Relaxed crystal structures

Sn4WSiO9 (I-4), relaxed in r2SCAN:
{"group": "I-4", "cell": {"a": 8.716, "c": 7.89}, "sites": [["O", "2a", 0, 0, 0], ["Si", "2b", 0, 0, 0.5], ["W", "2c", 0, 0.5, 0.25], ["Sn", "8g", 0.1736, 0.1332, 0.1641], ["O", "8g", 0.0446, 0.1431, 0.3769], ["O", "8g", 0.0528, 0.3452, 0.1146]]}

Pa2Sn4O9 (I4/m), relaxed in r2SCAN:
{"group": "I4/m", "cell": {"a": 14.347, "c": 5.377}, "sites": [["Pa", "8h", 0.0832, 0.3928, 0], ["Sn", "8h", 0.1685, 0.7751, 0], ["Sn", "8h", 0.2753, 0.5556, 0], ["O", "4d", 0, 0.5, 0.25], ["O", "16i", 0.0185, 0.6772, 0.2581], ["O", "16i", 0.1633, 0.288, 0.2503]]}

Pa2Sn4O9 (C2/m), relaxed in r2SCAN:
{"group": "C2/m", "cell": {"a": 5.465, "b": 16.489, "c": 5.489, "beta": 96.83}, "sites": [["Pa", "4i", 0.2742, 0, 0.2431], ["Sn", "8j", 0.7678, 0.1704, 0.216], ["O", "4g", 0, 0.0829, 0], ["O", "4g", 0, 0.2519, 0], ["O", "4g", 0, 0.4176, 0], ["O", "2c", 0, 0, 0.5], ["O", "4h", 0, 0.4244, 0.5]]}

Pa2Sn4O9 (P1), relaxed in r2SCAN:
{"group": "P1", "cell": {"a": 5.444, "b": 5.427, "c": 9.108, "alpha": 92.32, "beta": 66.01, "gamma": 88.9}, "sites": [["Pa", "1a", 0, 0, 0], ["Pa", "1a", 0.5064, 0.5095, -0.0037], ["O", "1a", 0.0895, 0.2611, 0.1794], ["O", "1a", 0.6126, 0.2303, 0.1365], ["O", "1a", 0.1575, 0.7669, 0.1652], ["O", "1a", 0.7043, 0.7327, 0.1113], ["O", "1a", 0.8797, 0.2442, 0.8227], ["O", "1a", 0.3576, 0.7561, 0.855], ["O", "1a", 0.3599, 0.2347, 0.8695], ["O", "1a", 0.8764, 0.7467, 0.8051], ["Sn", "1a", 0.2704, 0.0816, 0.3241], ["Sn", "1a", 0.84, 0.5556, 0.3393], ["O", "1a", 0.0656, 0.4312, 0.4642], ["Sn", "1a", 0.6884, -0.0089, 0.6978], ["Sn", "1a", 0.1855, 0.4802, 0.6567]]}

Zr2Sn4Ta2O13 (P1), relaxed in r2SCAN:
{"group": "P1", "cell": {"a": 7.649, "b": 7.616, "c": 7.648, "alpha": 59.43, "beta": 59.26, "gamma": 59.59}, "sites": [["Zr", "1a", 0, 0, 0], ["Zr", "1a", -0.0009, 0, 0.5006], ["Ta", "1a", 0.5029, 0.007, -0.0085], ["Ta", "1a", -0.0023, 0.4946, 0.0096], ["Sn", "1a", 0.4439, 0.5526, 0.4958], ["Sn", "1a", 0.5522, 0.4459, 0.0065], ["Sn", "1a", -0.0023, 0.5515, 0.4374], ["Sn", "1a", 0.4462, 0.0218, 0.5597], ["O", "1a", 0.3629, 0.3984, 0.3706], ["O", "1a", 0.9536, 0.3115, 0.3091], ["O", "1a", 0.3348, 0.8977, 0.3007], ["O", "1a", 0.3059, 0.3067, 0.95], ["O", "1a", 0.3191, 0.9749, 0.9011], ["O", "1a", 0.8915, 0.3211, 0.9825], ["O", "1a", 0.9698, 0.8889, 0.3196], ["O", "1a", 0.1008, 0.6546, 0.6891], ["O", "1a", 0.6813, 0.0566, 0.6846], ["O", "1a", 0.6991, 0.6989, 0.0484], ["O", "1a", 0.6702, 0.1044, 0.0388], ["O", "1a", 0.0467, 0.6724, 0.0932], ["O", "1a", 0.1095, 0.0437, 0.6728]]}

Hf2Sn4Nb2O13 (P1), relaxed in r2SCAN:
{"group": "P1", "cell": {"a": 7.596, "b": 7.597, "c": 7.639, "alpha": 59.92, "beta": 59.85, "gamma": 59.91}, "sites": [["Hf", "1a", 0, 0, 0], ["Hf", "1a", 0.9948, 0.0035, 0.5037], ["Nb", "1a", 0.496, -0.0085, 0.002], ["Nb", "1a", 1.0042, 0.4989, -0.0037], ["Sn", "1a", 0.5469, 0.4406, 0.4887], ["Sn", "1a", 0.558, 0.441, 0.9961], ["Sn", "1a", 0.0167, 0.5575, 0.4369], ["Sn", "1a", 0.4424, 0.9969, 0.4982], ["O", "1a", 0.4007, 0.3568, 0.3513], ["O", "1a", 0.8888, 0.3265, 0.3231], ["O", "1a", 0.3154, 0.9809, 0.3053], ["O", "1a", 0.2893, 0.326, 0.9453], ["O", "1a", 0.3123, 0.9659, 0.9277], ["O", "1a", 0.8976, 0.3203, 0.9727], ["O", "1a", 0.984, 0.889, 0.3177], ["O", "1a", 0.0279, 0.6904, 0.7129], ["O", "1a", 0.6678, 0.1014, 0.6888], ["O", "1a", 0.6617, 0.6994, 0.0769], ["O", "1a", 0.6719, 0.0986, 0.0505], ["O", "1a", 0.0355, 0.6734, 0.1027], ["O", "1a", 0.1046, 0.0438, 0.6789]]}

Hf2Sn4Nb2O13 (P1), relaxed in r2SCANh:
{"group": "P1", "cell": {"a": 7.581, "b": 7.583, "c": 7.629, "alpha": 59.9, "beta": 59.85, "gamma": 59.88}, "sites": [["Hf", "1a", 0, 0, 0], ["Hf", "1a", 0.9945, 0.0034, 0.5041], ["Nb", "1a", 0.4954, 0.9919, 0.0023], ["Nb", "1a", 0.003, 0.499, 0.997], ["Sn", "1a", 0.546, 0.4393, 0.4892], ["Sn", "1a", 0.5578, 0.4404, 0.9967], ["Sn", "1a", 0.0159, 0.5581, 0.4361], ["Sn", "1a", 0.4423, 0.9967, 0.4977], ["O", "1a", 0.4022, 0.3551, 0.3507], ["O", "1a", 0.887, 0.3266, 0.3236], ["O", "1a", 0.315, 0.9823, 0.3052], ["O", "1a", 0.2874, 0.3262, 0.9464], ["O", "1a", 0.3119, 0.9666, 0.9283], ["O", "1a", 0.8963, 0.3204, 0.9739], ["O", "1a", 0.9849, 0.888, 0.318], ["O", "1a", 0.0265, 0.6909, 0.7147], ["O", "1a", 0.667, 0.1019, 0.6893], ["O", "1a", 0.6611, 0.7008, 0.0769], ["O", "1a", 0.6717, 0.0992, 0.0498], ["O", "1a", 0.0343, 0.6732, 0.104], ["O", "1a", 0.1052, 0.0432, 0.6789]]}

Pa2Ti2Sn4O13 (P1), relaxed in r2SCAN:
{"group": "P1", "cell": {"a": 7.66, "b": 7.729, "c": 7.706, "alpha": 60.14, "beta": 59.71, "gamma": 62.13}, "sites": [["Ti", "1a", 0, 0, 0], ["Ti", "1a", 0.999, -0.0026, 0.5111], ["Pa", "1a", 0.4885, 0.9789, 0.0251], ["Pa", "1a", 1.0007, 0.4997, 0.0085], ["Sn", "1a", 0.5648, 0.3946, 0.51], ["Sn", "1a", 0.5647, 0.3943, 1.0509], ["Sn", "1a", -0.0788, 0.6419, 0.475], ["Sn", "1a", 0.4199, 0.9653, 0.5659], ["O", "1a", 0.4588, 0.2712, 0.3951], ["O", "1a", 0.912, 0.2967, 0.3419], ["O", "1a", 0.2956, 0.9695, 0.352], ["O", "1a", 0.3203, 0.3074, 0.9437], ["O", "1a", 0.2968, 0.9662, 0.9034], ["O", "1a", 0.9114, 0.2951, 0.9683], ["O", "1a", 0.9804, 0.9302, 0.3057], ["O", "1a", 0.0153, 0.7044, 0.6807], ["O", "1a", 0.6922, 0.0688, 0.6899], ["O", "1a", 0.6586, 0.6447, 0.1071], ["O", "1a", 0.6908, 0.0679, 0.0688], ["O", "1a", 0.0134, 0.7053, 0.1204], ["O", "1a", 0.0785, 0.0225, 0.7098]]}

YSn4Ta3O13 (P1), relaxed in r2SCAN:
{"group": "P1", "cell": {"a": 7.671, "b": 7.63, "c": 7.669, "alpha": 59.66, "beta": 59.16, "gamma": 59.81}, "sites": [["Y", "1a", -0.0021, -0.0018, -0.0011], ["Ta", "1a", 0.0018, 1.0004, 0.4962], ["Ta", "1a", 0.5035, 0.0017, 0.9943], ["Ta", "1a", 1.0018, 0.4936, 0.0044], ["Sn", "1a", 0.4406, 0.5518, 0.4982], ["Sn", "1a", 0.549, 0.451, 0.003], ["Sn", "1a", -0.0051, 0.5502, 0.4479], ["Sn", "1a", 0.4443, 0.0261, 0.545], ["O", "1a", 0.355, 0.4029, 0.3821], ["O", "1a", 0.9548, 0.2845, 0.3065], ["O", "1a", 0.3266, 0.9001, 0.3001], ["O", "1a", 0.299, 0.3081, 0.9366], ["O", "1a", 0.3414, 0.9773, 0.878], ["O", "1a", 0.8784, 0.3404, 0.9778], ["O", "1a", 0.9715, 0.8795, 0.3434], ["O", "1a", 0.0966, 0.669, 0.6917], ["O", "1a", 0.7156, 0.0509, 0.6917], ["O", "1a", 0.6984, 0.7057, 0.055], ["O", "1a", 0.6432, 0.1193, 0.0489], ["O", "1a", 0.0452, 0.6473, 0.1166], ["O", "1a", 0.1216, 0.0419, 0.6448]]}

Hf2Sn4Nb2O13 (C2), relaxed in r2SCAN:
{"group": "C2", "cell": {"a": 21.591, "b": 5.2, "c": 5.43, "beta": 94.8}, "sites": [["Hf", "4c", 0.8156, 0.259, 0.5715], ["Nb", "4c", 0.809, 0.7188, 0.1247], ["Sn", "4c", 0.9369, 0.7004, 0.6974], ["Sn", "4c", 0.9323, 0.2238, 0.1287], ["O", "2a", 0, -0.4578, 0], ["O", "4c", 0.8972, 0.3366, 0.7745], ["O", "4c", 0.8713, 0.4717, 0.2915], ["O", "4c", 0.8418, -0.0224, 0.3402], ["O", "4c", 0.8535, 0.8321, 0.8616], ["O", "4c", 0.7623, 0.5351, 0.4047], ["O", "4c", 0.7736, 0.3817, 0.9081]]}

Hf2Sn4Nb2O13 (P21), relaxed in r2SCAN:
{"group": "P2_1", "cell": {"a": 7.602, "b": 10.849, "c": 7.623, "beta": 89.03}, "sites": [["Hf", "2a", 0.2467, 0, 0.002], ["Hf", "2a", 0.4987, 0.2511, 0.2512], ["Nb", "2a", 0.2433, 0.0042, 0.5064], ["Nb", "2a", 0.0042, 0.2519, 0.2632], ["Sn", "2a", 0.3188, 0.5104, 0.0049], ["Sn", "2a", 0.2879, 0.5252, 0.5365], ["Sn", "2a", 0.0031, 0.2428, 0.826], ["Sn", "2a", 0.5394, 0.288, 0.7237], ["O", "2a", 0.3203, 0.4085, 0.7627], ["O", "2a", 0.0668, 0.1121, 0.4181], ["O", "2a", 0.453, 0.1161, 0.0651], ["O", "2a", 0.4438, 0.1116, 0.4402], ["O", "2a", 0.067, 0.1358, 0.0468], ["O", "2a", 0.2404, 0.3017, 0.2604], ["O", "2a", 0.257, 0.9263, 0.2518], ["O", "2a", 0.9303, 0.3546, 0.05], ["O", "2a", 0.5581, 0.3699, 0.4623], ["O", "2a", 0.5387, 0.3852, 0.0659], ["O", "2a", 0.9243, 0.3682, 0.428], ["O", "2a", 0.2477, 0.6709, 0.7358], ["O", "2a", 0.2374, 0.0581, 0.7413]]}
